Relaxed structures: I4/mmm WSi2(101) on P63/mmc MoS2(0001)

4 cells of WSi2(101) on 6 of MoS2(0001), with [010] along [11-20]; the film is strained by −0.9% and −2.1% in the plane and +1.0% along its normal. The learned potential PET-MAD placed the film on the substrate, for up to three pairs of terminations. DFT then relaxed up to 6 Å on each side of the interface, with the rest of the substrate held and the rest of the film rigid, and the same atoms of each slab alone.

The interface (24 Mo, 48 S, 32 Si and 16 W atoms), relaxed in r2SCAN+rVV10:
120
Lattice="3.1748 0 0 0 16.4966 0 0 0 48" pbc="T T F"
S 1.586 0.918 6.604
S 3.174 3.667 6.604
S 1.586 6.417 6.604
S 3.174 9.166 6.604
S 1.586 11.916 6.604
S 3.173 14.665 6.604
Mo 3.173 1.833 8.159
Mo 1.585 4.583 8.159
Mo 3.173 7.332 8.159
Mo 1.585 10.082 8.159
Mo 3.173 12.831 8.159
Mo 1.585 15.58 8.159
S 1.585 0.918 9.715
S 3.173 3.668 9.715
S 1.585 6.417 9.715
S 3.173 9.167 9.715
S 1.585 11.916 9.715
S 3.173 14.665 9.715
S 0 1.833 12.765
S 1.587 4.582 12.765
S 0 7.332 12.765
S 1.587 10.081 12.765
S 0 12.831 12.765
S 1.587 15.58 12.765
Mo 1.587 0.916 14.321
Mo 0 3.666 14.321
Mo 1.587 6.415 14.321
Mo 0 9.165 14.321
Mo 1.587 11.914 14.321
Mo 0 14.664 14.321
S 0 1.833 15.876
S 1.587 4.582 15.876
S 0 7.332 15.876
S 1.587 10.081 15.876
S 0 12.831 15.876
S 1.587 15.58 15.876
S 1.587 0.916 18.966
S 0 3.666 18.966
S 1.587 6.415 18.966
S 0 9.165 18.966
S 1.587 11.914 18.966
S 0 14.664 18.966
Mo 0 1.833 20.522
Mo 1.587 4.582 20.522
Mo 0 7.332 20.522
Mo 1.587 10.081 20.522
Mo 0 12.831 20.522
Mo 1.587 15.58 20.522
S 1.587 0.916 22.078
S 0 3.666 22.078
S 1.587 6.415 22.078
S 0 9.165 22.078
S 1.587 11.914 22.078
S 0 14.664 22.078
S 1.59 10.053 25.034
S 0.004 12.814 25.012
S 1.591 15.586 25.028
S 0.003 1.843 25.093
S 1.588 4.552 25.125
S 0.001 7.299 25.069
Mo 1.59 0.894 26.621
Mo 1.588 6.409 26.638
Mo 0.002 9.15 26.597
Mo 1.592 11.901 26.568
Mo 0.004 14.645 26.567
Mo 0.001 3.647 26.685
S 1.59 10.083 28.145
S 0.005 12.818 28.12
S 1.591 15.533 28.134
S 0.003 1.766 28.205
S 1.587 4.604 28.236
S 0.001 7.343 28.183
Si 3.136 1.044 31.008
Si 1.548 5.103 30.971
Si 3.136 9.261 31.027
Si 1.549 13.374 31.036
W 3.136 3.401 32.021
W 1.548 7.519 31.985
W 3.135 11.644 32.012
W 1.549 15.779 31.976
Si 1.549 1.66 32.892
Si 3.136 5.782 32.876
Si 1.548 9.9 32.891
Si 3.136 14.037 32.88
Si 1.549 4.033 33.91
Si 3.136 8.146 33.893
Si 1.548 12.277 33.906
Si 3.136 16.401 33.89
W 3.136 2.255 34.932
W 1.549 6.381 34.928
W 3.136 10.504 34.928
W 1.548 14.632 34.924
Si 1.549 0.487 35.905
Si 3.136 4.613 35.908
Si 1.549 8.735 35.906
Si 3.136 12.862 35.907
Si 1.548 2.841 36.917
Si 3.136 6.965 36.917
Si 1.548 11.089 36.917
Si 3.136 15.213 36.917
W 3.136 1.077 37.885
W 1.549 5.201 37.885
W 3.136 9.325 37.885
W 1.549 13.449 37.885
Si 3.137 3.44 38.922
Si 1.55 7.564 38.922
Si 3.137 11.688 38.922
Si 1.55 15.812 38.922
Si 1.551 1.681 39.923
Si 3.138 5.805 39.923
Si 1.551 9.929 39.923
Si 3.138 14.053 39.923
W 1.55 4.051 40.825
W 3.137 8.175 40.825
W 1.55 12.299 40.825
W 3.137 16.423 40.825
Si 3.138 2.303 41.797
Si 1.551 6.427 41.797
Si 3.138 10.551 41.797
Si 1.551 14.675 41.797

The strained slab of I4/mmm WSi2(101) alone (32 Si and 16 W atoms), relaxed in r2SCAN+rVV10:
48
Lattice="3.1748 0 0 0 16.4966 0 0 0 24" pbc="T T F"
Si 3.14 1.008 6.596
Si 1.553 5.132 6.596
Si 3.14 9.256 6.596
Si 1.553 13.38 6.596
W 3.14 3.392 7.577
W 1.552 7.516 7.577
W 3.14 11.641 7.577
W 1.552 15.765 7.577
Si 1.552 1.65 8.465
Si 3.14 5.774 8.465
Si 1.552 9.899 8.465
Si 3.14 14.023 8.465
Si 1.552 4.016 9.483
Si 3.14 8.14 9.483
Si 1.552 12.264 9.483
Si 3.14 16.388 9.483
W 3.14 2.244 10.512
W 1.552 6.368 10.512
W 3.14 10.492 10.512
W 1.552 14.616 10.512
Si 1.552 0.475 11.491
Si 3.14 4.599 11.491
Si 1.552 8.723 11.491
Si 3.14 12.847 11.491
Si 1.552 2.829 12.5
Si 3.139 6.953 12.5
Si 1.552 11.077 12.5
Si 3.139 15.201 12.5
W 3.139 1.065 13.468
W 1.552 5.189 13.468
W 3.139 9.313 13.468
W 1.552 13.437 13.468
Si 3.141 3.428 14.505
Si 1.553 7.552 14.505
Si 3.141 11.676 14.505
Si 1.553 15.8 14.505
Si 1.554 1.669 15.506
Si 3.141 5.793 15.506
Si 1.554 9.917 15.506
Si 3.141 14.041 15.506
W 1.553 4.039 16.408
W 3.141 8.163 16.408
W 1.553 12.287 16.408
W 3.141 16.411 16.408
Si 3.142 2.291 17.38
Si 1.554 6.415 17.38
Si 3.142 10.539 17.38
Si 1.554 14.663 17.38
